Relaxed surfaces of NTi2Zn2 (P-3m1)

Miller indices refer to the conventional cell with roughly a = 3.0 Å, c = 8.7 Å. A slab's termination, or an adsorbate's site, needn't be the most stable one. Unless it was free, the lattice is the bulk crystal's, which may come from another functional.

A (01-11) slab (6 N, 12 Ti and 12 Zn atoms), relaxed in r2SCAN:
30
Lattice="2.9803 0 0 -1.4901 9.0321 0 0 0 28.4704" pbc="T T F"
Zn 1.49 5.495 7.662
Ti 0 7.748 7.659
N 0 0.062 7.912
Ti 1.49 1.326 8.542
Zn 0 3.673 8.842
Zn 0 6.14 9.959
Ti 1.49 8.445 9.988
N 1.49 0.755 10.513
Ti 0 2.077 11.03
Zn 1.49 4.403 11.256
Zn 1.49 6.85 12.29
Ti 1.49 0.135 12.487
N 0 1.477 12.997
Ti 1.49 2.809 13.503
Zn 0 5.146 13.711
Zn 0 7.574 14.76
Ti 0 0.878 14.967
N 1.49 2.211 15.474
Ti 0 3.552 15.983
Zn 1.49 5.87 16.181
Zn 1.49 8.316 17.214
Ti 1.49 1.611 17.441
N 0 2.933 17.958
Ti 1.49 4.274 18.482
Zn 0 6.58 18.512
Zn 1.49 0.014 19.629
Ti 0 2.361 19.928
N 1.49 3.625 20.559
Ti 0 4.971 20.811
Zn 1.49 7.225 20.808

A (01-12) slab (6 N, 12 Ti and 12 Zn atoms), relaxed in r2SCAN:
30
Lattice="2.9803 0 0 0 10.0778 0 0 0 26.2232" pbc="T T F"
N 0 0.054 7.42
Ti 1.49 8.761 7.476
Zn 0 3.855 7.56
Ti 1.49 1.428 7.729
Zn 0 6.524 7.896
Zn 1.49 5.088 9.603
Ti 0 9.992 9.589
N 1.49 1.341 9.782
Ti 0 2.767 9.959
Zn 1.49 7.715 10.05
Ti 1.49 1.22 11.836
Zn 0 6.364 11.776
N 0 2.643 12
Ti 1.49 4.064 12.168
Zn 0 8.978 12.18
Zn 1.49 7.71 14.043
Ti 0 2.546 14.056
N 1.49 3.967 14.223
Zn 1.49 0.246 14.447
Ti 0 5.39 14.387
Zn 0 8.972 16.173
Ti 1.49 3.843 16.264
N 0 5.269 16.441
Zn 0 1.522 16.62
Ti 1.49 6.696 16.634
Zn 1.49 0.086 18.327
Ti 0 5.182 18.494
Zn 1.49 2.755 18.663
Ti 0 7.927 18.747
N 1.49 6.556 18.804

A (01-15) slab (8 N, 16 Ti and 16 Zn atoms), relaxed in r2SCAN:
40
Lattice="2.9803 0 0 -1.4901 15.5388 0 0 0 28.352" pbc="T T F"
Zn 0 3.442 7.56
Ti 1.49 1.34 8.717
Zn 1.49 5.47 8.841
N 1.49 15.508 9.026
Ti 0 14.295 9.664
Ti 0 3.543 10.133
Zn 0 7.432 10.181
N 1.49 2.166 10.593
Zn 1.49 12.382 10.91
Ti 0 0.79 11.038
Ti 1.49 5.647 11.565
Zn 1.49 9.757 11.668
N 0 4.293 12.047
Zn 0 14.432 12.406
Ti 1.49 2.934 12.498
Ti 0 7.793 12.97
Zn 0 11.817 13.06
N 1.49 6.444 13.462
Zn 0 1.001 13.802
Ti 0 5.084 13.946
Ti 1.49 9.92 14.406
Zn 1.49 14.003 14.55
N 0 8.561 14.89
Zn 1.49 3.188 15.292
Ti 1.49 7.211 15.382
Zn 1.49 0.573 15.946
Ti 0 12.07 15.854
N 1.49 10.712 16.305
Zn 0 5.247 16.684
Ti 0 9.357 16.787
Ti 1.49 14.214 17.314
Zn 0 2.622 17.442
N 0 12.839 17.759
Zn 1.49 7.573 18.171
Ti 1.49 11.461 18.219
Ti 1.49 0.709 18.688
N 1.49 15.035 19.326
Zn 0 9.534 19.511
Ti 0 13.664 19.635
Zn 1.49 11.562 20.792

A (01-13) slab (6 N, 12 Ti and 12 Zn atoms), relaxed in r2SCAN:
30
Lattice="2.9803 0 0 -1.4901 11.6134 0 0 0 26.1728" pbc="T T F"
Zn 0 3.741 7.562
N 0 0.019 8.132
Ti 1.49 1.424 8.167
Ti 0 10.3 8.461
Zn 1.49 8.161 9.242
Zn 1.49 5.422 9.309
Ti 0 3.204 10.091
N 1.49 1.756 10.188
Ti 0 0.309 10.284
Zn 0 7.024 11.153
Zn 0 9.749 11.167
Ti 1.49 4.87 12.014
N 0 3.442 12.126
Ti 1.49 2.017 12.229
Zn 1.49 11.426 13.018
Zn 1.49 8.791 13.155
Ti 0 6.587 13.944
N 1.49 5.162 14.047
Ti 0 3.734 14.159
Zn 1.49 1.58 15.02
Zn 0 10.469 15.006
Ti 1.49 8.295 15.889
N 0 6.848 15.985
Ti 1.49 5.4 16.082
Zn 0 0.444 16.931
Zn 0 3.182 16.864
Ti 0 9.917 17.712
Ti 0 7.18 18.006
N 1.49 8.585 18.041
Zn 1.49 4.863 18.611

A (10-19) slab (12 N, 24 Ti and 24 Zn atoms), relaxed in r2SCAN with the first 36 atoms held:
60
Lattice="2.9803 0 0 1.4901 24.789 0 0 0 30.2239" pbc="T T F"
Zn 1.49 13.755 11.856
N 1.49 22.974 11.958
Ti 2.98 0.196 12.426
Ti 2.98 18.545 12.39
Zn 2.98 11.337 12.757
N 2.98 20.556 12.859
Zn 1.49 4.986 12.961
Ti 1.49 16.126 13.292
Ti 2.98 22.566 13.327
Zn 1.49 8.918 13.658
N 1.49 18.137 13.76
Zn 2.98 2.567 13.862
Ti 2.98 13.708 14.193
Ti 1.49 20.148 14.229
Zn 2.98 6.499 14.56
N 2.98 15.719 14.661
Zn 1.49 0.149 14.763
Ti 1.49 11.289 15.094
Ti 2.98 17.729 15.13
Zn 1.49 4.081 15.461
N 1.49 13.3 15.563
Zn 1.49 22.519 15.664
Ti 2.98 8.871 15.995
Ti 1.49 15.311 16.031
Zn 2.98 1.662 16.362
N 2.98 10.881 16.464
Zn 2.98 20.101 16.566
Ti 1.49 6.452 16.896
Ti 2.98 12.892 16.932
Zn 2.98 24.033 17.263
N 1.49 8.463 17.365
Zn 1.49 17.682 17.467
Ti 2.98 4.034 17.798
Ti 1.49 10.474 17.833
N 2.98 6.044 18.266
Zn 2.98 15.263 18.368
Zn 1.49 0.501 7.613
Zn 1.49 23.184 8.329
Ti 1.49 3.406 8.874
Zn 2.98 20.996 9.177
Ti 2.98 1.03 9.707
Zn 1.49 18.655 10.073
N 2.98 3.033 10.188
Ti 2.98 5.001 10.591
Ti 2.98 23.397 10.583
Zn 2.98 16.161 11.005
N 1.49 0.614 11.091
Ti 1.49 2.639 11.545
Ti 1.49 20.968 11.471
Ti 2.98 8.076 18.74
Ti 1.49 1.486 18.898
N 1.49 3.599 19.158
Zn 1.49 13.166 19.195
Ti 1.49 5.673 19.638
Zn 2.98 11.161 19.986
N 2.98 1.424 20.084
Ti 2.98 3.244 20.539
Zn 1.49 9.178 20.734
Zn 2.98 7.153 21.447
Zn 1.49 5.02 22.184

A (01-14) slab (7 N, 14 Ti and 14 Zn atoms), relaxed in r2SCAN:
35
Lattice="2.9803 0 0 0 13.4722 0 0 0 27.518" pbc="T T F"
Zn 0 3.589 7.556
Ti 1.49 1.381 8.494
N 0 13.459 8.658
Zn 1.49 5.481 9.063
Ti 1.49 12.186 9.165
Ti 0 3.424 10.128
Zn 0 10.158 10.214
N 1.49 2.004 10.448
Zn 0 7.393 10.641
Ti 0 0.587 10.745
Ti 1.49 5.363 11.789
Zn 1.49 12.025 11.912
N 0 3.965 12.111
Zn 1.49 9.333 12.269
Ti 1.49 2.564 12.422
Ti 0 7.329 13.425
Zn 0 0.497 13.514
N 1.49 5.933 13.759
Zn 0 11.37 14.004
Ti 0 4.538 14.093
Ti 1.49 9.303 15.096
Zn 1.49 2.534 15.249
N 0 7.902 15.407
Zn 1.49 13.315 15.606
Ti 1.49 6.504 15.729
Ti 0 11.28 16.773
Zn 0 4.474 16.877
N 1.49 9.863 17.07
Zn 0 1.709 17.304
Ti 0 8.443 17.39
Ti 1.49 13.154 18.353
Zn 1.49 6.386 18.455
N 0 11.88 18.861
Ti 1.49 10.486 19.024
Zn 0 8.278 19.962

A (1 0 -1 10) slab (13 N, 26 Ti and 26 Zn atoms), relaxed in r2SCAN with the first 36 atoms held:
65
Lattice="2.9803 0 0 0 27.2224 0 0 0 29.4647" pbc="T T F"
N 0 25.08 11.86
Ti 1.49 20.639 12.146
Zn 0 7.069 12.267
Zn 1.49 13.423 12.274
Ti 0 27.075 12.395
N 1.49 22.633 12.681
Ti 0 18.192 12.967
Zn 1.49 4.622 13.088
Zn 0 10.976 13.094
Ti 1.49 24.628 13.216
N 0 20.186 13.501
Ti 1.49 15.745 13.787
Zn 0 2.175 13.908
Zn 1.49 8.529 13.915
Ti 0 22.18 14.036
N 1.49 17.739 14.322
Ti 0 13.298 14.608
Zn 0 6.082 14.736
Zn 1.49 26.95 14.729
Ti 1.49 19.733 14.857
N 0 15.292 15.143
Ti 1.49 10.851 15.428
Zn 0 24.503 15.55
Zn 1.49 3.635 15.556
Ti 0 17.286 15.677
N 1.49 12.845 15.963
Ti 0 8.404 16.249
Zn 0 1.188 16.377
Zn 1.49 22.056 16.37
Ti 1.49 14.839 16.498
N 0 10.398 16.784
Ti 1.49 5.957 17.07
Zn 0 19.609 17.191
Zn 1.49 25.963 17.198
Ti 0 12.392 17.319
N 1.49 7.951 17.605
Zn 1.49 0.276 7.602
Zn 0 25.368 8.248
Ti 1.49 3.123 8.906
Zn 1.49 23.165 9.021
Ti 0 0.763 9.707
Zn 0 20.816 9.833
N 0 2.761 10.234
Ti 1.49 25.545 10.5
Ti 0 4.749 10.673
Zn 1.49 18.333 10.675
N 1.49 0.314 11.077
Ti 0 23.09 11.308
Zn 0 15.866 11.495
Ti 1.49 2.336 11.571
Ti 0 3.488 17.89
Zn 1.49 17.161 17.971
Ti 1.49 9.939 18.152
N 0 5.496 18.402
Zn 0 14.703 18.788
Ti 1.49 0.938 18.966
Ti 0 7.491 18.971
N 1.49 3.032 19.238
Zn 1.49 12.219 19.63
Ti 1.49 5.077 19.773
N 0 0.865 20.16
Zn 0 9.868 20.441
Ti 0 2.708 20.571
Zn 1.49 7.691 21.226
Zn 0 5.582 21.877

A (10-16) slab (9 N, 18 Ti and 18 Zn atoms), relaxed in r2SCAN with the first 28 atoms held:
45
Lattice="2.9803 0 0 0 17.7406 0 0 0 30.98" pbc="T T F"
Ti 0 15.399 12.185
N 0 17.458 12.342
Zn 1.49 10.584 12.387
Ti 0 1.776 12.498
Ti 1.49 13.146 13.445
Zn 0 4.338 13.556
Zn 0 8.331 13.646
N 1.49 15.205 13.601
Ti 1.49 17.263 13.758
Ti 0 10.893 14.704
Zn 1.49 2.085 14.815
Zn 1.49 6.078 14.905
N 0 12.952 14.86
Ti 0 15.01 15.017
Ti 1.49 8.64 15.963
N 1.49 10.699 16.12
Zn 0 17.573 16.075
Zn 0 3.825 16.165
Ti 1.49 12.757 16.276
Ti 0 6.387 17.222
Zn 1.49 15.32 17.334
Zn 1.49 1.572 17.424
N 0 8.446 17.379
Ti 0 10.505 17.535
Ti 1.49 4.134 18.481
N 1.49 6.193 18.638
Zn 0 13.067 18.593
Ti 1.49 8.252 18.795
Zn 1.49 0.322 8.284
Zn 0 16.074 9.233
Ti 0 2.238 9.678
N 0 4.11 9.999
Zn 1.49 14.248 10.232
Ti 1.49 17.642 10.923
N 1.49 2.015 11.089
Ti 1.49 4.081 11.179
Zn 0 12.439 11.284
Ti 0 1.898 19.722
Zn 1.49 11.191 19.701
N 0 3.917 19.872
Ti 0 5.985 20.05
Zn 0 9.378 20.77
Ti 1.49 3.652 21.266
Zn 1.49 7.529 21.746
Zn 0 5.492 22.702

A (10-19) slab (12 N, 24 Ti and 24 Zn atoms), relaxed in r2SCAN with the first 33 atoms held:
60
Lattice="2.9803 0 0 1.4901 24.789 0 0 0 29.3227" pbc="T T F"
Zn 1.49 13.755 11.856
N 1.49 22.974 11.958
Zn 2.98 7.404 12.06
Ti 2.98 0.196 12.426
Ti 2.98 18.545 12.39
Zn 2.98 11.337 12.757
N 2.98 20.556 12.859
Zn 1.49 4.986 12.961
Ti 1.49 16.126 13.292
Ti 2.98 22.566 13.327
Zn 1.49 8.918 13.658
N 1.49 18.137 13.76
Zn 2.98 2.567 13.862
Ti 2.98 13.708 14.193
Ti 1.49 20.148 14.229
Zn 2.98 6.499 14.56
N 2.98 15.719 14.661
Zn 1.49 0.149 14.763
Ti 1.49 11.289 15.094
Ti 2.98 17.729 15.13
Zn 1.49 4.081 15.461
N 1.49 13.3 15.563
Zn 1.49 22.519 15.664
Ti 2.98 8.871 15.995
Ti 1.49 15.311 16.031
Zn 2.98 1.662 16.362
N 2.98 10.881 16.464
Zn 2.98 20.101 16.566
Ti 1.49 6.452 16.896
Ti 2.98 12.892 16.932
Zn 2.98 24.033 17.263
N 1.49 8.463 17.365
Zn 1.49 17.682 17.467
Zn 1.49 0.463 7.622
Zn 1.49 23.145 8.338
Ti 1.49 3.35 8.831
Zn 2.98 20.97 9.182
Ti 2.98 1.018 9.71
Zn 1.49 18.647 10.073
N 2.98 3.032 10.17
Ti 2.98 5.034 10.544
Ti 2.98 23.394 10.584
Zn 2.98 16.172 10.999
N 1.49 0.614 11.093
Ti 1.49 2.651 11.521
Ti 1.49 20.967 11.471
Ti 2.98 4.011 17.798
Ti 1.49 10.468 17.847
N 2.98 6.036 18.243
Zn 2.98 15.262 18.324
Ti 2.98 8.049 18.746
Ti 1.49 1.498 18.958
N 1.49 3.6 19.159
Zn 1.49 12.795 19.247
Ti 1.49 5.663 19.628
Zn 2.98 10.47 20.137
N 2.98 1.466 20.154
Ti 2.98 3.321 20.503
Zn 1.49 8.321 20.993
Zn 2.98 6.234 21.714

A (11-25) slab (20 N, 40 Ti and 40 Zn atoms), relaxed in r2SCAN:
100
Lattice="10.3239 0 0 2.581 11.4206 0 0 0 25.9935" pbc="T T F"
N 0.338 0.152 7.561
Zn 7.2 6.613 7.847
Zn 4.668 6.711 7.817
Zn 9.846 6.674 7.826
Ti 8.704 9.498 7.784
Ti 3.566 9.773 7.8
Zn 1.999 6.375 8.243
Ti 6.768 0.888 8.299
Ti 1.8 0.941 8.416
Zn 5.963 4.458 8.372
N 10.299 10.527 8.371
N 5.221 10.563 8.461
Ti 6.012 8.722 8.888
Ti 11.191 8.688 8.855
Ti 6.983 11.269 9.126
Ti 12.014 11.358 9.07
Zn 4.291 2.542 9.188
Zn 8.286 4.987 9.418
N 2.598 9.55 9.571
N 7.776 9.471 9.582
Zn 3.888 5.064 9.671
Zn 8.46 2.34 9.857
Ti 8.595 7.632 9.946
Ti 3.462 7.686 9.981
Ti 9.476 10.323 10.327
Ti 4.303 10.365 10.431
Zn 10.262 4.056 10.532
N 10.353 8.46 10.688
Zn 6.001 1.361 10.835
Zn 0.651 1.471 10.78
N 5.18 8.511 10.752
Zn 2.272 3.6 10.882
Zn 6.55 3.905 10.966
Ti 11.224 6.576 11.018
Ti 6.029 6.648 11.103
Ti 6.932 9.338 11.414
Ti 12.066 9.354 11.441
Zn 3.43 0.762 11.458
Zn 8.54 0.46 11.83
N 2.588 7.515 11.856
N 7.744 7.501 11.857
Zn 4.419 3.042 12.145
Ti 8.579 5.608 12.199
Ti 3.484 5.714 12.289
Zn 9.532 2.676 12.504
Ti 9.481 8.322 12.526
Ti 4.315 8.424 12.658
Zn 8.581 10.97 12.87
Zn 3.32 11.07 12.878
N 10.311 6.522 12.958
N 5.174 6.598 13.035
Zn 1.842 2.05 13.115
Zn 6.905 2.15 13.124
Ti 11.171 4.695 13.335
Ti 6.005 4.798 13.467
Zn 5.953 10.444 13.489
Ti 1.678 7.406 13.705
Ti 6.907 7.512 13.795
Zn 11.067 10.078 13.848
N 2.574 5.604 14.137
N 7.742 5.618 14.137
Zn 4.365 1.239 14.164
Zn 9.474 0.937 14.535
Ti 3.42 3.765 14.553
Ti 8.554 3.781 14.579
Ti 9.457 6.471 14.89
Ti 4.262 6.543 14.976
Zn 8.936 9.215 15.027
Zn 2.89 9.519 15.111
Zn 1.93 0.228 15.214
Zn 6.904 0.338 15.159
N 10.306 4.609 15.242
N 5.133 4.66 15.306
Zn 5.224 9.064 15.462
Ti 0.859 2.755 15.562
Ti 6.01 2.797 15.667
Ti 1.7 5.434 16.013
Ti 6.891 5.488 16.048
Zn 7.026 10.78 16.137
Zn 11.598 8.056 16.322
N 2.564 3.57 16.423
N 7.71 3.649 16.411
Zn 7.2 8.133 16.575
Zn 11.195 10.578 16.806
Ti 3.472 1.762 16.924
Ti 8.502 1.851 16.867
Ti 4.295 4.432 17.138
Ti 9.474 4.398 17.106
N 10.265 2.556 17.532
Ti 0.781 0.758 17.578
N 5.187 2.593 17.622
Zn 9.523 8.662 17.621
Ti 6.137 0.811 17.694
Zn 3.162 6.744 17.75
Zn 8.286 6.507 18.147
Ti 1.596 3.347 18.194
Ti 6.782 3.621 18.209
Zn 5.64 6.445 18.168
Zn 10.818 6.408 18.176
N 2.243 1.547 18.432

A (10-17) slab (10 N, 20 Ti and 20 Zn atoms), relaxed in r2SCAN with the first 25 atoms held:
50
Lattice="2.9803 0 0 1.4901 20.0332 0 0 0 28.8558" pbc="T T F"
Zn 2.98 12.254 11.811
Ti 1.49 17.073 11.912
N 1.49 19.118 12.198
Ti 2.98 1.129 12.483
Zn 1.49 5.948 12.585
Zn 1.49 9.927 12.926
Ti 2.98 14.745 13.027
N 2.98 16.79 13.313
Ti 2.98 18.835 13.598
Zn 2.98 3.62 13.7
Zn 2.98 7.599 14.041
Ti 1.49 12.417 14.142
N 1.49 14.462 14.428
Ti 1.49 16.507 14.714
Zn 1.49 1.292 14.815
Zn 1.49 5.271 15.156
Ti 2.98 10.09 15.257
N 2.98 12.135 15.543
Ti 2.98 14.179 15.829
Zn 1.49 18.998 15.93
Zn 2.98 2.944 16.271
Ti 1.49 7.762 16.372
N 1.49 9.807 16.658
Ti 1.49 11.852 16.944
Zn 2.98 16.67 17.045
Zn 1.49 0.956 7.673
Ti 1.49 3.93 8.613
Zn 1.49 18.953 8.579
Zn 2.98 16.865 9.624
Ti 2.98 1.693 9.703
N 2.98 3.738 9.978
Ti 2.98 5.763 10.158
Zn 1.49 14.64 10.703
Ti 2.98 19.407 10.791
N 1.49 1.421 11.118
Ti 1.49 3.488 11.359
Zn 2.98 8.192 11.513
Zn 1.49 0.761 17.296
Ti 2.98 5.42 17.492
N 2.98 7.475 17.752
Ti 2.98 9.523 18.07
Zn 1.49 14.285 18.152
Ti 1.49 3.038 18.88
N 1.49 5.14 18.889
Ti 1.49 7.232 19.166
Zn 2.98 12.06 19.232
N 2.98 3.106 20.075
Ti 2.98 4.984 20.255
Zn 1.49 10.003 20.284
Zn 2.98 7.991 21.191

A (10-15) slab (8 N, 16 Ti and 16 Zn atoms), relaxed in r2SCAN with the first 25 atoms held:
40
Lattice="2.9803 0 0 1.4901 15.5388 0 0 0 30.7481" pbc="T T F"
Zn 1.49 11.369 11.663
N 2.98 0.534 12.499
Ti 2.98 2.599 12.488
Ti 1.49 14.008 12.509
Zn 2.98 9.225 13.101
Zn 2.98 5.239 13.334
Ti 1.49 0.455 13.926
Ti 2.98 11.865 13.947
N 2.98 13.93 13.936
Zn 1.49 7.082 14.538
Zn 1.49 3.095 14.772
Ti 1.49 9.721 15.385
N 1.49 11.786 15.374
Ti 1.49 13.851 15.363
Zn 2.98 4.938 15.976
Zn 2.98 0.952 16.21
Ti 2.98 7.578 16.822
N 2.98 9.643 16.812
Ti 2.98 11.707 16.801
Zn 1.49 2.795 17.414
Zn 2.98 14.347 17.647
N 1.49 7.499 18.249
Ti 1.49 9.564 18.239
Ti 1.49 5.435 18.26
Zn 1.49 12.203 19.085
Zn 1.49 1.013 8.29
Zn 1.49 14.696 9.28
Ti 2.98 2.868 9.64
N 2.98 4.76 9.829
Zn 2.98 13.044 10.457
Ti 1.49 4.805 11.002
Ti 1.49 0.607 11.07
N 1.49 2.728 11.057
Ti 2.98 3.298 19.667
N 2.98 5.327 19.662
Ti 2.98 7.402 19.68
Zn 2.98 10.504 20.312
Ti 1.49 5.151 21.069
Zn 1.49 8.823 21.474
Zn 2.98 6.925 22.474

A (11-24) slab (18 N, 36 Ti and 36 Zn atoms), relaxed in r2SCAN:
90
Lattice="10.3239 0 0 0 10.5093 0 0 0 25.7455" pbc="T T F"
N 0.32 10.463 7.384
Ti 1.77 0.904 8.033
Zn 2.559 3.604 7.957
Ti 6.133 8.671 8.019
Ti 0.991 8.777 7.971
Ti 6.749 0.914 8.181
Zn 1.87 5.969 8.192
Zn 7.129 5.866 8.293
Zn 0.191 3.096 8.443
N 2.653 9.688 8.518
N 7.738 9.708 8.484
Zn 4.577 2.694 8.91
Ti 9.478 0.116 8.998
Zn 4.334 5.304 8.96
Zn 9.512 5.32 9.041
Ti 4.359 0.031 9.217
Ti 3.436 7.907 9.195
Ti 8.587 7.936 9.159
Zn 8.342 2.689 9.506
N 0.006 8.847 9.73
N 5.17 8.793 9.808
Zn 6.493 4.317 10.327
Ti 0.833 7.043 10.388
Ti 5.987 7.005 10.37
Zn 1.474 4.373 10.486
Ti 1.727 9.748 10.469
Ti 6.889 9.742 10.455
Zn 0.854 1.761 10.559
Zn 6.051 1.74 10.686
N 7.753 7.936 11.007
N 2.587 7.957 11.029
Zn 8.646 1.009 11.635
Ti 3.43 6.145 11.588
Ti 8.601 6.129 11.588
Ti 9.475 8.91 11.609
Zn 3.43 1.017 11.651
Zn 4.325 3.452 11.739
Ti 4.32 8.889 11.673
Zn 9.549 3.469 11.798
N 5.151 7.109 12.265
N 10.302 7.145 12.267
Zn 1.752 2.738 12.81
Zn 0.779 0.182 12.886
Zn 5.991 0.165 12.936
Zn 6.964 2.721 12.859
Ti 6.003 5.337 12.856
Ti 0.842 5.393 12.885
Ti 6.901 8.02 12.861
Ti 1.74 8.075 12.89
N 2.591 6.303 13.48
N 7.765 6.267 13.478
Zn 8.518 9.943 13.948
Zn 3.418 9.96 14.007
Zn 4.313 1.885 14.095
Zn 9.421 1.894 14.111
Ti 3.423 4.523 14.072
Ti 8.592 4.502 14.136
Ti 4.313 7.267 14.158
Ti 9.466 7.283 14.157
N 5.156 5.455 14.716
N 10.314 5.476 14.738
Zn 1.692 1.163 15.06
Zn 6.889 1.142 15.186
Ti 0.854 3.67 15.29
Ti 6.016 3.665 15.277
Zn 6.269 9.04 15.26
Ti 1.756 6.407 15.376
Ti 6.91 6.369 15.357
Zn 1.249 9.096 15.418
N 2.573 4.62 15.938
N 7.737 4.565 16.016
Zn 9.725 0.214 16.239
Ti 3.384 2.872 16.528
Ti 4.307 5.505 16.55
Ti 9.48 5.477 16.587
Ti 8.588 2.787 16.748
Zn 8.555 8.092 16.704
Zn 3.166 0.209 16.836
Zn 3.409 8.108 16.785
N 5.09 3.724 17.227
N 0.005 3.704 17.261
Zn 7.552 10.317 17.302
Zn 0.614 7.547 17.452
Ti 0.994 1.988 17.565
Zn 5.873 7.444 17.554
Ti 5.973 1.999 17.712
Ti 1.61 4.741 17.726
Ti 6.752 4.635 17.775
Zn 5.184 9.809 17.789
N 7.423 2.949 18.362

A (10-14) slab (7 N, 14 Ti and 14 Zn atoms), relaxed in r2SCAN with the first 20 atoms held:
35
Lattice="2.9803 0 0 0 13.4722 0 0 0 30.2817" pbc="T T F"
Zn 0 10.311 12.325
Ti 0 3.657 12.423
N 0 1.605 12.654
Ti 0 13.026 12.885
Zn 0 6.372 12.982
Zn 1.49 8.333 13.983
Ti 1.49 1.679 14.081
N 1.49 13.1 14.312
Ti 1.49 11.048 14.543
Zn 1.49 4.394 14.641
Zn 0 6.355 15.641
Ti 0 13.173 15.739
N 0 11.122 15.97
Ti 0 9.07 16.201
Zn 0 2.416 16.299
Zn 1.49 4.377 17.299
Ti 1.49 11.196 17.397
N 1.49 9.144 17.628
Ti 1.49 7.092 17.859
Zn 1.49 0.438 17.957
Zn 1.49 1.643 8.404
N 0 5.521 9.548
Ti 0 3.62 9.561
Zn 0 13.378 9.582
Ti 1.49 5.687 10.709
Zn 1.49 11.863 10.933
N 1.49 3.629 10.985
Ti 1.49 1.523 11.223
Ti 0 9.206 19.062
N 0 7.137 19.265
Zn 0 12.337 19.371
Ti 0 5.12 19.484
Ti 1.49 7.114 20.68
Zn 1.49 10.794 20.714
Zn 0 9.013 21.903

A (11-26) slab (10 N, 20 Ti and 20 Zn atoms), relaxed in r2SCAN:
50
Lattice="5.162 0 0 0 12.4441 0 0 0 24.645" pbc="T T F"
Ti 4.391 9.786 7.452
N 0.215 8.196 7.646
Zn 1.905 3.456 7.66
Ti 0.958 6.365 7.923
Zn 2.972 11.95 8.433
Zn 4.33 2.549 8.478
Ti 1.828 8.998 8.556
N 2.581 7.081 8.676
Ti 3.411 5.222 8.941
Zn 0.582 11.509 8.944
Zn 1.662 1.513 9.416
Ti 4.294 7.837 9.391
N 5.161 5.996 9.672
Ti 0.824 4.123 9.934
Zn 3.646 10.31 10.22
Zn 4.288 0.519 10.509
Ti 1.683 6.802 10.591
N 2.568 4.946 10.757
Ti 3.414 3.073 11.001
Zn 0.821 9.354 11.122
Zn 1.765 11.909 11.392
Ti 4.318 5.758 11.555
N 5.154 3.881 11.796
Ti 0.85 2.018 12.03
Zn 3.42 8.337 11.998
Ti 1.731 4.669 12.615
Zn 4.323 10.795 12.647
N 2.589 2.807 12.848
Ti 3.425 0.93 13.09
Zn 0.816 7.223 13.253
Zn 1.759 9.777 13.523
Ti 4.329 3.614 13.644
N 0.013 1.742 13.888
Zn 3.455 6.168 14.136
Ti 0.898 12.33 14.054
Zn 4.097 8.822 14.425
Ti 1.757 2.564 14.711
N 2.582 0.692 14.973
Zn 0.919 5.175 15.229
Ti 3.449 11.294 15.254
Ti 4.332 1.465 15.703
Zn 1.999 7.623 15.701
N 0 12.051 15.969
Ti 0.753 10.134 16.089
Zn 3.413 4.139 16.167
Zn 4.771 7.182 16.212
Ti 1.623 0.322 16.722
Zn 0.676 3.232 16.985
N 2.366 10.935 16.999
Ti 3.352 9.346 17.193

A (10-11) slab (6 N, 12 Ti and 12 Zn atoms), relaxed in r2SCAN:
30
Lattice="2.9803 0 0 1.4901 9.0321 0 0 0 29.3678" pbc="T T F"
Ti 2.98 6.464 7.545
N 1.49 7.475 8.364
Zn 2.98 3.934 8.563
Zn 1.49 1.917 8.981
Ti 2.98 8.294 9.526
Ti 1.49 5.857 9.809
N 2.98 6.791 10.954
Zn 2.98 1.114 11.1
Zn 1.49 3.344 11.133
Ti 1.49 7.638 12.084
Ti 2.98 5.243 12.324
Zn 2.98 2.637 13.368
N 1.49 6.094 13.452
Zn 1.49 0.45 13.559
Ti 2.98 6.936 14.599
Ti 1.49 4.49 14.769
Zn 1.49 1.944 15.809
N 2.98 5.332 15.915
Zn 1.49 8.789 16
Ti 1.49 6.184 17.044
Ti 2.98 3.789 17.284
Zn 2.98 8.083 18.234
Zn 2.98 1.28 18.267
N 1.49 4.635 18.414
Ti 2.98 5.57 19.559
Ti 1.49 3.133 19.842
Zn 1.49 0.477 20.387
Zn 1.49 7.493 20.805
N 2.98 3.952 21.004
Ti 1.49 4.962 21.823

A (11-25) slab (10 N, 20 Ti and 20 Zn atoms), relaxed in r2SCAN:
50
Lattice="5.162 0 0 2.581 11.4206 0 0 0 25.6339" pbc="T T F"
Ti 1.799 0.672 7.389
N 5.408 10.557 7.74
Zn 5.464 2.804 8.163
Zn 1.982 5.582 8.214
Ti 6.133 8.758 8.151
Zn 3.03 2.908 8.325
Ti 4.386 0.043 8.671
N 2.586 9.517 8.841
Zn 4.414 5.064 8.855
Ti 3.414 7.656 9.272
Ti 4.301 10.294 9.487
Zn 1.46 1.442 9.939
N 5.163 8.483 9.928
Zn 1.498 4.008 10.227
Ti 5.988 6.662 10.371
Ti 6.865 9.332 10.76
N 2.587 7.504 11.1
Zn 4.348 2.925 11.232
Zn 3.345 0.37 11.323
Ti 3.437 5.648 11.488
Ti 4.305 8.42 11.831
Zn 3.338 11.112 11.959
Zn 1.734 2.197 12.335
N 5.146 6.574 12.254
Ti 5.993 4.746 12.679
Ti 1.75 7.402 12.955
Zn 6.009 9.95 13.299
N 2.597 5.574 13.38
Zn 4.405 1.036 13.674
Ti 3.438 3.727 13.803
Ti 4.306 6.5 14.146
Zn 1.817 0.357 14.311
Zn 3.395 9.222 14.402
N 5.156 4.643 14.534
Ti 0.878 2.816 14.874
Ti 1.755 5.485 15.263
Zn 6.245 8.14 15.407
N 2.58 3.664 15.706
Zn 6.283 10.706 15.695
Ti 3.442 1.853 16.146
Ti 4.329 4.491 16.362
N 5.157 2.63 16.793
Zn 3.329 7.084 16.779
Ti 0.776 0.684 16.963
Zn 4.713 9.239 17.309
Zn 5.761 6.565 17.42
Ti 1.61 3.39 17.483
Zn 2.279 9.344 17.47
N 2.335 1.59 17.894
Ti 3.363 0.055 18.245
